Relaxed point defects in Hf3ZrN (Cm)

Each is one defect in a periodic cell, named by the atoms that it adds and removes. Nearby atoms may have rearranged, and its site needn't be the most stable one. Unless it was free, the lattice is the bulk crystal's, which may come from another functional.

Mg in place of one Zr atom (Hf36MgN12Zr11), relaxed in r2SCAN:
60
Lattice="-10.3594 0 -0.0062 5.1797 9.6301 0.0031 0.015 0 -11.3176" pbc="T T T"
Hf -5.156 3.21 -11.311
Hf 0.024 6.42 -11.308
Hf -2.608 1.629 -10.356
Hf 2.571 8.001 -10.353
Hf -7.788 1.576 -10.345
Hf -2.607 4.768 -10.329
Hf 2.573 4.862 -10.326
Hf -2.609 8.054 -10.342
N -9.145 0 -9.473
N -6.452 0 -9.456
N -3.965 3.186 -9.439
N -1.271 3.183 -9.419
N -6.451 6.447 -9.422
N 1.215 6.444 -9.436
Hf -5.232 1.597 -8.617
Hf -0.002 1.601 -8.613
Hf -5.208 4.817 -8.612
Hf -0.028 4.813 -8.609
Hf -5.182 8.029 -8.616
Hf -0.052 8.033 -8.614
Hf -7.809 0 -7.641
Hf -2.63 3.216 -7.622
Hf 2.55 6.414 -7.619
Mg -2.604 0 -7.519
Zr -7.785 3.223 -7.471
Zr -2.606 6.407 -7.468
Zr -5.227 0 -5.699
Hf 0.008 0 -5.678
Hf -5.167 3.226 -5.652
Zr -0.056 3.228 -5.665
Zr -5.235 6.402 -5.668
Hf 0.013 6.404 -5.649
Hf -7.795 1.572 -4.685
Hf -2.616 1.658 -4.713
Hf -2.615 4.782 -4.679
Hf 2.565 4.848 -4.675
Hf 2.563 7.973 -4.71
Hf -2.615 8.058 -4.682
N -9.165 0 -3.817
N -6.444 0 -3.801
N -3.977 3.213 -3.791
N -1.274 3.213 -3.777
N -6.453 6.417 -3.78
N 1.203 6.417 -3.788
Hf -5.208 1.6 -2.966
Hf -0.042 1.602 -2.964
Hf -5.222 8.028 -2.967
Hf -0.029 8.03 -2.963
Hf -5.216 4.816 -2.94
Hf -0.036 4.814 -2.937
Hf -7.816 0 -2
Hf -2.635 3.204 -1.98
Hf 2.545 6.427 -1.977
Zr -2.614 0 -1.827
Zr -7.793 3.205 -1.82
Zr -2.614 6.426 -1.817
Hf -10.343 0 -0.013
Zr -5.263 0 -0.033
Zr -0.073 3.211 -0.009
Zr -5.253 6.42 -0.012
